Relaxed crystal structures

NaCu2O2 (Pnma), relaxed in r2SCAN+U:
{"group": "Pnma", "cell": {"a": 6.139, "b": 2.924, "c": 13.162}, "sites": [["Cu", "4c", 0.1097, 0.25, 0.2574], ["Cu", "4c", 0.1366, 0.25, 0.8899], ["Na", "4c", 0.1496, 0.25, 0.5771], ["O", "4c", 0.1452, 0.25, 0.3981], ["O", "4c", 0.0765, 0.25, 0.1178]]}
